Relaxed structures from a DFT study of the aqueous cleavage of the Si-O bond of Si(OH)3-OH by HCl; 3 further explicit waters, its parts already together

They can include metastable forms and fragments. Learned potentials proposed many of the starting structures.

The reactants' complex (1 Cl, 11 H, 7 O and 1 Si atoms, singlet), relaxed in B3LYP-D4 in a continuum of water:
20
pbc="F F F"
O -0.858 1.398 1.571
Si -1.593 1.201 0.134
O -2.208 -0.291 -0.087
O -2.793 2.288 -0.044
O -0.441 1.563 -1.004
Cl -0.364 -2.675 0.652
O 1.306 -0.31 1.775
O 1.562 -1.869 -1.658
O 1.927 0.413 -0.637
H -0.075 0.837 1.783
H -1.648 -1.077 0.14
H -3.661 2.11 0.349
H -0.688 1.516 -1.942
H 1.91 -0.455 2.521
H 1.088 0.932 -0.84
H 0.868 -1.178 1.584
H 1.096 -1.845 -2.509
H 1.815 -0.503 -1.13
H 1.847 0.177 0.349
H 0.908 -2.231 -1.007

The products' complex (1 Cl, 11 H, 7 O and 1 Si atoms, singlet), relaxed in B3LYP-D4 in a continuum of water:
20
pbc="F F F"
O 0.002 0.607 0.062
Si 0.4 -0.947 0.355
O 1.402 -1.589 -0.745
O 1.107 -1.096 1.796
O -0.027 0.152 3.84
Cl -1.387 -2.039 0.328
O -0.826 1.026 -2.424
O 0.579 -1.222 -3.309
O -0.957 2.126 2.187
H -0.34 0.84 -0.852
H 1.151 -1.519 -1.702
H 0.679 -0.675 2.6
H -0.78 -0.327 4.219
H -0.477 1.84 -2.818
H -0.356 0.293 -2.884
H -0.422 0.919 3.353
H 0.04 -1.943 -3.674
H -0.45 2.95 2.256
H -0.623 1.688 1.371
H 1.286 -1.081 -3.96

An intermediate (1 Cl, 11 H, 7 O and 1 Si atoms, singlet), relaxed in B3LYP-D4 in a continuum of water:
20
pbc="F F F"
O -2.238 -0.625 -0.901
Si -1.376 -0.653 0.504
O 0.055 -1.493 0.554
O -1.909 0.098 1.871
O -0.542 0.866 0.008
Cl -2.537 -2.661 1.165
O 0.787 0.812 -2.25
O 1.441 1.592 1.478
O 2.506 -0.332 -0.178
H -2.846 -1.37 -1.02
H -0.022 -2.427 0.801
H -2.415 -0.466 2.474
H -0.108 0.861 -0.904
H 1.753 2.496 1.314
H 0.451 0.193 -2.919
H 0.864 1.665 -2.706
H 2.045 1.001 0.964
H 1.732 -0.87 0.1
H 0.17 1.23 0.645
H 2.189 0.082 -1.003
